Relaxed structures from a DFT study of In on Si's site next to a vacancy of Si in Si (Fd-3m)

They can include metastable forms and reference structures, such as a clean host or a free molecule. Learned potentials proposed many of the starting structures, and made any amorphous part.

A periodic cell (InSi214, charge +1), relaxed in HSE06:
215
Lattice="16.3327 0 0 0 0 16.3327 0 -16.3327 0" pbc="T T T"
Si 0.663 -15.723 0.609
Si 3.332 -2.059 0.609
Si 6.104 -15.664 0.668
Si 11.563 -15.652 0.68
Si 3.391 -12.951 0.668
Si 8.837 -12.935 0.676
Si 14.291 -12.93 0.679
Si 0.68 -10.213 0.68
Si 6.12 -10.218 0.676
Si 11.566 -10.209 0.68
Si 3.403 -7.491 0.68
Si 8.846 -7.489 0.68
Si 14.281 -7.497 0.691
Si 0.669 -4.783 0.693
Si 6.125 -4.764 0.679
Si 11.558 -4.774 0.691
Si 14.272 -2.053 0.693
Si 8.842 -2.042 0.68
Si 4.757 -14.298 2.034
Si 10.2 -14.291 2.041
Si 15.645 -14.328 2.004
Si 2.039 -11.582 2.033
Si 7.483 -11.572 2.041
Si 12.93 -11.568 2.044
Si 4.764 -8.855 2.041
Si 15.656 -8.852 2.045
Si 10.209 -8.846 2.045
Si 7.487 -6.125 2.044
Si 12.93 -6.125 2.047
Si 4.727 -3.41 2.004
Si 10.203 -3.399 2.045
Si 15.646 -3.408 2.046
Si 2.025 -0.697 2.017
Si 7.472 -0.683 2.033
Si 2.052 -6.135 2.051
Si 12.92 -0.67 2.051
Si 3.391 -15.664 3.381
Si 8.837 -15.656 3.397
Si 14.291 -15.653 3.402
Si 0.675 -12.952 3.379
Si 6.119 -12.935 3.397
Si 11.565 -12.93 3.401
Si 3.398 -10.218 3.397
Si 8.845 -10.209 3.402
Si 14.289 -10.207 3.408
Si 0.677 -7.489 3.407
Si 6.124 -7.489 3.401
Si 11.569 -7.486 3.41
Si 3.402 -4.764 3.402
Si 8.848 -4.765 3.408
Si 14.288 -4.766 3.41
Si 0.676 -2.046 3.4
Si 6.102 -2.047 3.379
Si 11.565 -2.045 3.407
Si 2.039 -14.299 4.749
Si 4.756 -0.683 4.749
Si 7.483 -14.291 4.76
Si 12.93 -14.288 4.764
Si 4.763 -11.572 4.76
Si 10.208 -11.567 4.765
Si 15.655 -11.575 4.757
Si 2.044 -8.852 4.762
Si 7.488 -8.846 4.765
Si 12.934 -8.842 4.773
Si 4.767 -6.125 4.764
Si 10.213 -6.12 4.773
Si 15.653 -6.125 4.769
Si 2.04 -3.403 4.762
Si 7.48 -3.4 4.757
Si 12.93 -3.402 4.769
Si 10.202 -0.678 4.762
Si 15.651 -0.682 4.762
Si 0.68 -15.652 6.119
Si 6.12 -15.656 6.114
Si 11.566 -15.652 6.123
Si 3.398 -12.935 6.114
Si 8.845 -12.93 6.122
Si 14.289 -12.924 6.125
Si 0.678 -10.201 6.13
Si 6.125 -10.21 6.122
Si 11.57 -10.205 6.127
Si 3.403 -7.489 6.123
Si 8.85 -7.485 6.127
Si 14.294 -7.477 6.138
Si 0.681 -4.762 6.126
Si 6.131 -4.765 6.125
Si 11.577 -4.76 6.138
Si 3.403 -2.042 6.119
Si 8.853 -2.044 6.13
Si 14.293 -2.04 6.126
Si 4.764 -14.291 7.477
Si 10.209 -14.287 7.486
Si 15.656 -14.287 7.48
Si 2.044 -11.57 7.48
Si 7.488 -11.567 7.485
Si 12.934 -11.559 7.49
Si 4.767 -8.846 7.486
Si 10.213 -8.841 7.491
Si 15.658 -8.824 7.508
Si 2.042 -6.123 7.485
Si 7.496 -6.12 7.49
Si 12.942 -6.113 7.506
Si 4.768 -3.399 7.48
Si 10.23 -3.397 7.508
Si 15.657 -3.398 7.488
Si 2.044 -0.677 7.478
Si 7.485 -0.678 7.48
Si 12.931 -0.68 7.485
Si 3.403 -15.652 8.841
Si 8.846 -15.652 8.843
Si 14.281 -15.641 8.835
Si 0.677 -12.925 8.842
Si 6.124 -12.93 8.843
Si 11.569 -12.922 8.846
Si 3.403 -10.209 8.843
Si 8.85 -10.205 8.847
Si 6.133 -7.486 8.846
Si 3.414 -4.774 8.835
Si 0.686 -2.036 8.841
Si 6.13 -2.045 8.842
Si 14.294 -10.194 8.855
Si 11.576 -7.478 8.853
Si 0.688 -7.448 8.883
Si 8.861 -4.76 8.855
Si 14.308 -4.746 8.87
Si 11.606 -2.034 8.883
Si 2.052 -14.28 10.197
Si 7.487 -14.288 10.207
Si 12.93 -14.285 10.207
Si 4.767 -11.567 10.207
Si 10.213 -11.559 10.212
Si 15.653 -11.563 10.207
Si 2.042 -8.847 10.208
Si 7.496 -8.842 10.212
Si 12.942 -8.826 10.219
Si 4.769 -6.125 10.207
Si 10.229 -6.113 10.219
Si 2.061 -3.392 10.194
Si 7.491 -3.402 10.207
Si 4.774 -0.67 10.197
Si 10.208 -0.68 10.208
Si 15.663 -0.661 10.194
Si 15.671 -6.054 10.278
Si 13.001 -3.384 10.278
Si 0.669 -15.639 11.549
Si 3.416 -2.053 11.55
Si 6.125 -15.653 11.568
Si 11.558 -15.641 11.559
Si 3.402 -12.93 11.568
Si 8.848 -12.924 11.566
Si 14.288 -12.922 11.566
Si 0.681 -10.206 11.57
Si 6.131 -10.207 11.566
Si 11.577 -10.194 11.571
Si 3.414 -7.496 11.559
Si 8.861 -7.477 11.571
Si 14.308 -7.461 11.586
Si 6.132 -4.766 11.566
Si 0.743 -4.69 11.642
Si 11.593 -4.746 11.586
Si 8.848 -2.04 11.57
Si 14.365 -1.979 11.642
Si 4.727 -14.328 12.922
Si 10.203 -14.287 12.933
Si 15.646 -14.286 12.924
Si 2.04 -11.57 12.929
Si 7.48 -11.575 12.932
Si 12.93 -11.563 12.93
Si 4.768 -8.852 12.933
Si 10.23 -8.824 12.935
Si 15.657 -8.844 12.934
Si 2.061 -6.138 12.94
Si 7.491 -6.125 12.93
Si 13.001 -6.054 12.948
Si 4.769 -3.408 12.924
Si 10.21 -3.398 12.934
Si 1.968 -0.753 12.868
Si 7.484 -0.682 12.929
Si 12.917 -0.661 12.94
In 16.331 -2.724 13.608
Si 3.332 -15.722 14.273
Si 8.842 -15.652 14.29
Si 14.272 -15.639 14.279
Si 6.102 -12.952 14.285
Si 0.676 -12.932 14.286
Si 11.565 -12.925 14.287
Si 3.403 -10.213 14.29
Si 8.853 -10.201 14.288
Si 14.293 -10.206 14.291
Si 0.686 -7.49 14.296
Si 6.13 -7.489 14.287
Si 11.606 -7.448 14.298
Si 3.416 -4.782 14.279
Si 8.848 -4.762 14.291
Si 6.123 -2.046 14.286
Si 11.564 -2.036 14.296
Si 14.365 -4.69 14.353
Si 2.025 -14.315 15.635
Si 7.472 -14.299 15.649
Si 4.755 -11.582 15.649
Si 15.651 -11.57 15.65
Si 1.968 -3.464 15.578
Si 7.485 -3.403 15.65
Si 15.591 -0.754 15.578
Si 4.74 -0.697 15.634
Si 12.92 -14.28 15.662
Si 10.202 -11.57 15.654
Si 2.044 -8.854 15.654
Si 7.485 -8.852 15.654
Si 12.931 -8.847 15.652
Si 4.774 -6.135 15.662
Si 10.208 -6.124 15.652
Si 15.663 -6.138 15.671
Si 12.917 -3.392 15.671
Si 10.201 -0.677 15.654

A periodic cell (InSi214, net moment 1 μB), relaxed in HSE06:
215
Lattice="16.3327 0 0 0 0 16.3327 0 -16.3327 0" pbc="T T T"
Si 0.683 -15.654 0.677
Si 11.581 -15.656 0.664
Si 6.134 -15.649 0.685
Si 3.404 -12.925 0.684
Si 8.853 -12.93 0.678
Si 14.297 -12.941 0.664
Si 0.678 -10.213 0.675
Si 6.125 -10.205 0.683
Si 11.572 -10.212 0.676
Si 3.397 -7.477 0.691
Si 8.845 -7.485 0.681
Si 14.29 -7.492 0.676
Si 0.68 -4.761 0.683
Si 6.117 -4.757 0.69
Si 11.567 -4.764 0.677
Si 3.402 -2.039 0.685
Si 8.852 -2.039 0.672
Si 14.295 -2.042 0.676
Si 4.766 -14.29 2.043
Si 10.216 -14.297 2.03
Si 15.653 -14.294 2.037
Si 2.043 -11.562 2.045
Si 7.488 -11.569 2.04
Si 12.936 -11.577 2.029
Si 4.762 -8.843 2.045
Si 10.208 -8.85 2.038
Si 15.655 -8.842 2.046
Si 7.48 -6.124 2.043
Si 12.93 -6.13 2.036
Si 10.199 -3.405 2.036
Si 15.65 -3.401 2.044
Si 2.038 -0.68 2.045
Si 7.481 -0.683 2.049
Si 12.931 -0.683 2.036
Si 2.036 -6.114 2.057
Si 4.752 -3.398 2.057
Si 3.4 -15.651 3.406
Si 8.848 -15.65 3.396
Si 14.292 -15.654 3.4
Si 0.678 -12.928 3.399
Si 6.124 -12.925 3.405
Si 11.572 -12.933 3.395
Si 3.397 -10.196 3.41
Si 8.845 -10.207 3.403
Si 14.29 -10.212 3.395
Si 0.67 -7.464 3.423
Si 6.117 -7.479 3.408
Si 11.565 -7.487 3.401
Si 8.835 -4.76 3.405
Si 14.287 -4.766 3.4
Si 3.385 -4.747 3.428
Si 0.674 -2.037 3.409
Si 6.101 -2.034 3.425
Si 11.559 -2.042 3.39
Si 12.912 -3.412 4.744
Si 2.045 -14.286 4.76
Si 7.487 -14.291 4.761
Si 12.932 -14.293 4.76
Si 4.761 -11.562 4.766
Si 10.209 -11.572 4.759
Si 15.655 -11.566 4.761
Si 12.93 -8.851 4.758
Si 2.036 -8.831 4.774
Si 7.48 -8.845 4.763
Si 4.753 -6.116 4.772
Si 10.197 -6.127 4.761
Si 15.647 -6.088 4.799
Si 2.017 -3.386 4.799
Si 7.47 -3.4 4.771
Si 4.724 -0.676 4.805
Si 10.201 -0.685 4.756
Si 15.642 -0.683 4.771
Si 6.124 -15.65 6.127
Si 0.673 -15.643 6.124
Si 11.557 -15.648 6.112
Si 3.402 -12.927 6.127
Si 8.846 -12.927 6.125
Si 14.288 -12.926 6.119
Si 0.68 -10.204 6.127
Si 6.117 -10.197 6.13
Si 11.567 -10.21 6.123
Si 3.385 -7.459 6.14
Si 8.835 -7.483 6.128
Si 14.287 -7.488 6.122
Si 6.102 -4.75 6.137
Si 11.561 -4.769 6.119
Si 14.264 -2.056 6.108
Si 8.841 -2.042 6.123
Si 0.639 -4.688 6.2
Si 3.327 -2.017 6.203
Si 4.776 -14.278 7.481
Si 10.21 -14.294 7.483
Si 15.66 -14.29 7.476
Si 2.041 -11.567 7.488
Si 7.485 -11.563 7.484
Si 12.933 -11.572 7.485
Si 10.199 -8.852 7.482
Si 4.752 -8.831 7.489
Si 15.65 -8.844 7.487
Si 2.017 -6.089 7.502
Si 7.47 -6.117 7.488
Si 12.912 -6.144 7.476
Si 4.737 -3.384 7.504
Si 10.201 -3.407 7.48
Si 7.484 -0.68 7.487
Si 12.916 -0.695 7.457
Si 15.596 -3.309 7.579
Si 1.969 -0.623 7.586
Si 14.364 -15.753 8.789
Si 8.849 -15.654 8.846
Si 11.609 -12.971 8.842
Si 0.691 -12.938 8.849
Si 3.402 -10.203 8.848
Si 8.852 -10.216 8.849
Si 14.295 -10.212 8.846
Si 11.559 -7.498 8.846
Si 8.841 -4.764 8.846
Si 14.264 -4.78 8.831
Si 11.566 -2.051 8.837
Si 3.417 -15.623 8.861
Si 6.132 -12.922 8.851
Si 0.674 -7.478 8.851
Si 6.101 -7.462 8.853
Si 3.327 -4.685 8.87
Si 6.12 -2.035 8.853
In 0 -1.359 9.529
Si 13.006 -14.37 10.183
Si 2.069 -14.274 10.223
Si 7.492 -14.29 10.208
Si 4.774 -11.556 10.208
Si 10.233 -11.592 10.2
Si 15.659 -11.576 10.203
Si 12.931 -8.851 10.205
Si 2.038 -8.843 10.208
Si 7.481 -8.838 10.205
Si 4.724 -6.083 10.212
Si 10.201 -6.132 10.202
Si 15.642 -6.117 10.204
Si 7.484 -3.4 10.208
Si 12.915 -3.431 10.193
Si 4.767 -0.671 10.216
Si 10.213 -0.687 10.201
Si 1.969 -3.302 10.264
Si 0.737 -15.745 11.474
Si 14.365 -2.098 11.467
Si 11.596 -15.671 11.55
Si 6.132 -15.647 11.573
Si 14.316 -12.966 11.552
Si 3.422 -12.91 11.578
Si 8.863 -12.937 11.566
Si 0.683 -10.211 11.567
Si 6.134 -10.202 11.571
Si 11.581 -10.223 11.564
Si 3.4 -7.482 11.569
Si 8.848 -7.491 11.57
Si 14.292 -7.488 11.566
Si 0.673 -4.763 11.577
Si 6.123 -4.761 11.57
Si 11.557 -4.776 11.572
Si 3.417 -2.026 11.597
Si 8.849 -2.042 11.566
Si 15.695 -14.367 12.854
Si 4.772 -14.286 12.935
Si 10.231 -14.304 12.916
Si 2.046 -11.567 12.932
Si 7.498 -11.572 12.926
Si 12.948 -11.595 12.913
Si 10.216 -8.857 12.923
Si 15.653 -8.85 12.927
Si 4.766 -8.844 12.93
Si 2.045 -6.128 12.934
Si 7.487 -6.127 12.929
Si 12.931 -6.128 12.927
Si 4.776 -3.406 12.942
Si 10.209 -3.404 12.927
Si 15.659 -3.411 12.93
Si 2.069 -0.665 12.946
Si 7.492 -0.68 12.93
Si 13.006 -0.705 12.851
Si 11.609 -2.046 14.249
Si 8.863 -15.655 14.283
Si 14.316 -15.669 14.254
Si 3.422 -15.643 14.31
Si 0.687 -12.967 14.254
Si 6.136 -12.928 14.293
Si 11.58 -12.938 14.282
Si 3.404 -10.203 14.296
Si 8.853 -10.21 14.29
Si 14.297 -10.224 14.28
Si 0.678 -7.488 14.292
Si 6.124 -7.482 14.295
Si 11.572 -7.493 14.288
Si 3.401 -4.761 14.294
Si 8.846 -4.763 14.293
Si 14.288 -4.769 14.294
Si 0.691 -2.038 14.282
Si 6.132 -2.037 14.298
Si 7.498 -14.294 15.649
Si 12.948 -14.307 15.625
Si 10.216 -11.575 15.645
Si 15.663 -11.591 15.63
Si 12.936 -8.858 15.643
Si 10.209 -6.129 15.648
Si 12.933 -3.403 15.648
Si 10.233 -0.688 15.628
Si 15.659 -0.685 15.644
Si 2.046 -14.288 15.654
Si 4.768 -11.567 15.653
Si 2.043 -8.843 15.658
Si 7.488 -8.848 15.651
Si 4.761 -6.122 15.659
Si 15.655 -6.127 15.654
Si 2.041 -3.4 15.654
Si 7.485 -3.404 15.657
Si 4.774 -0.68 15.664

A periodic cell (InSi214, charge -2, net moment 1 μB), relaxed in HSE06:
215
Lattice="16.3327 0 0 0 0 16.3327 0 -16.3327 0" pbc="T T T"
Si 0.682 -15.655 0.674
Si 11.586 -15.658 0.66
Si 6.137 -15.649 0.687
Si 3.403 -12.925 0.684
Si 8.855 -12.931 0.676
Si 14.299 -12.944 0.66
Si 0.678 -10.212 0.675
Si 6.125 -10.204 0.683
Si 11.573 -10.213 0.674
Si 3.395 -7.475 0.694
Si 8.845 -7.484 0.681
Si 14.291 -7.496 0.678
Si 0.68 -4.759 0.682
Si 6.114 -4.756 0.693
Si 11.568 -4.764 0.677
Si 3.399 -2.039 0.683
Si 8.851 -2.038 0.672
Si 14.297 -2.041 0.673
Si 4.766 -14.29 2.044
Si 10.219 -14.298 2.028
Si 15.654 -14.296 2.039
Si 2.042 -11.559 2.043
Si 7.488 -11.57 2.04
Si 12.938 -11.579 2.027
Si 4.76 -8.841 2.047
Si 10.209 -8.85 2.038
Si 15.655 -8.842 2.046
Si 7.478 -6.123 2.045
Si 12.93 -6.13 2.037
Si 10.196 -3.405 2.033
Si 15.651 -3.399 2.047
Si 2.036 -0.68 2.048
Si 7.482 -0.683 2.048
Si 12.934 -0.683 2.037
Si 2.034 -6.11 2.061
Si 4.747 -3.397 2.061
Si 8.846 -15.65 3.393
Si 14.297 -15.659 3.408
Si 3.399 -15.649 3.408
Si 0.681 -12.923 3.395
Si 6.122 -12.924 3.406
Si 11.575 -12.935 3.394
Si 3.395 -10.193 3.412
Si 8.845 -10.206 3.403
Si 14.291 -10.21 3.392
Si 0.665 -7.463 3.425
Si 6.114 -7.476 3.412
Si 11.564 -7.486 3.402
Si 8.833 -4.758 3.407
Si 14.285 -4.765 3.402
Si 3.377 -4.739 3.438
Si 0.672 -2.034 3.418
Si 6.1 -2.029 3.425
Si 11.554 -2.044 3.385
Si 12.908 -3.404 4.74
Si 10.196 -0.682 4.75
Si 2.035 -14.284 4.758
Si 7.486 -14.291 4.761
Si 12.932 -14.293 4.762
Si 4.758 -11.561 4.768
Si 10.211 -11.573 4.757
Si 15.653 -11.562 4.756
Si 12.93 -8.851 4.758
Si 2.034 -8.827 4.777
Si 7.478 -8.843 4.765
Si 4.749 -6.112 4.776
Si 10.196 -6.124 4.763
Si 15.652 -6.083 4.805
Si 2.01 -3.379 4.818
Si 7.467 -3.398 4.774
Si 4.722 -0.68 4.807
Si 15.642 -0.685 4.79
Si 11.553 -15.657 6.108
Si 0.692 -15.641 6.133
Si 6.122 -15.647 6.126
Si 3.401 -12.929 6.126
Si 8.847 -12.927 6.125
Si 14.298 -12.925 6.117
Si 0.68 -10.205 6.129
Si 6.114 -10.195 6.132
Si 11.568 -10.211 6.124
Si 8.833 -7.481 6.129
Si 14.285 -7.485 6.122
Si 3.377 -7.449 6.148
Si 11.563 -4.769 6.119
Si 6.094 -4.743 6.145
Si 14.259 -2.076 6.114
Si 8.842 -2.041 6.125
Si 0.611 -4.671 6.216
Si 3.318 -1.992 6.213
Si 12.918 -0.679 7.45
Si 4.78 -14.275 7.49
Si 10.211 -14.293 7.481
Si 15.642 -14.298 7.473
Si 2.036 -11.575 7.492
Si 7.487 -11.559 7.484
Si 12.934 -11.575 7.482
Si 10.196 -8.854 7.482
Si 4.747 -8.827 7.491
Si 15.651 -8.841 7.488
Si 2.01 -6.07 7.508
Si 7.467 -6.114 7.49
Si 12.907 -6.148 7.484
Si 4.721 -3.378 7.509
Si 10.207 -3.403 7.484
Si 7.481 -0.68 7.488
Si 15.604 -3.276 7.613
Si 1.947 -0.634 7.616
Si 14.386 -15.781 8.799
Si 8.852 -15.655 8.846
Si 3.415 -15.616 8.845
Si 11.612 -12.974 8.846
Si 6.137 -12.917 8.848
Si 3.399 -10.204 8.849
Si 8.851 -10.215 8.849
Si 14.297 -10.214 8.846
Si 11.554 -7.503 8.843
Si 8.842 -4.763 8.846
Si 14.258 -4.774 8.812
Si 11.582 -2.05 8.838
Si 0.691 -12.957 8.851
Si 0.672 -7.47 8.854
Si 6.1 -7.462 8.859
Si 3.318 -4.675 8.895
Si 6.113 -2.032 8.855
In 16.331 -1.361 9.527
Si 13.015 -14.38 10.158
Si 2.075 -14.281 10.242
Si 7.491 -14.291 10.207
Si 4.779 -11.552 10.21
Si 10.233 -11.592 10.195
Si 15.662 -11.585 10.2
Si 12.934 -8.85 10.205
Si 2.036 -8.84 10.208
Si 7.482 -8.839 10.204
Si 4.722 -6.081 10.207
Si 10.196 -6.138 10.205
Si 15.642 -6.097 10.202
Si 7.481 -3.399 10.208
Si 12.918 -3.438 10.209
Si 4.751 -0.672 10.216
Si 10.22 -0.689 10.198
Si 1.948 -3.273 10.254
Si 0.729 -15.779 11.441
Si 14.387 -2.088 11.438
Si 11.612 -15.676 11.545
Si 14.323 -12.984 11.546
Si 6.126 -15.651 11.569
Si 3.425 -12.907 11.57
Si 8.866 -12.94 11.564
Si 0.682 -10.213 11.565
Si 6.137 -10.2 11.571
Si 11.586 -10.227 11.562
Si 3.399 -7.48 11.572
Si 8.846 -7.495 11.57
Si 14.297 -7.479 11.561
Si 0.691 -4.755 11.579
Si 6.122 -4.761 11.573
Si 11.553 -4.78 11.564
Si 3.415 -2.042 11.604
Si 8.852 -2.042 11.565
Si 15.721 -14.383 12.838
Si 13.015 -0.73 12.84
Si 4.77 -14.286 12.935
Si 10.239 -14.311 12.909
Si 2.048 -11.569 12.932
Si 7.5 -11.574 12.924
Si 12.956 -11.605 12.905
Si 10.219 -8.86 12.922
Si 4.766 -8.843 12.93
Si 15.653 -8.849 12.925
Si 2.035 -6.129 12.936
Si 7.486 -6.127 12.929
Si 12.932 -6.125 12.927
Si 4.779 -3.397 12.945
Si 10.211 -3.407 12.927
Si 15.641 -3.414 12.922
Si 7.491 -0.68 12.929
Si 2.074 -0.645 12.939
Si 14.323 -15.675 14.236
Si 0.681 -12.971 14.249
Si 11.612 -2.041 14.246
Si 3.425 -15.651 14.313
Si 8.866 -15.657 14.28
Si 6.137 -12.93 14.29
Si 11.584 -12.943 14.278
Si 3.403 -10.204 14.296
Si 8.855 -10.211 14.289
Si 14.299 -10.227 14.276
Si 0.681 -7.492 14.297
Si 6.122 -7.482 14.296
Si 11.575 -7.493 14.285
Si 3.401 -4.761 14.291
Si 8.847 -4.763 14.293
Si 14.298 -4.77 14.296
Si 0.69 -2.037 14.263
Si 6.137 -2.039 14.303
Si 7.5 -14.296 15.647
Si 12.956 -14.315 15.615
Si 10.219 -11.578 15.642
Si 15.668 -11.592 15.629
Si 12.938 -8.861 15.641
Si 10.211 -6.13 15.648
Si 2.036 -3.395 15.645
Si 12.934 -3.406 15.646
Si 10.233 -0.693 15.628
Si 15.662 -0.688 15.635
Si 2.048 -14.289 15.651
Si 4.769 -11.569 15.652
Si 2.042 -8.844 15.661
Si 7.488 -8.848 15.65
Si 4.758 -6.119 15.659
Si 15.652 -6.131 15.658
Si 7.487 -3.404 15.661
Si 4.779 -0.678 15.669
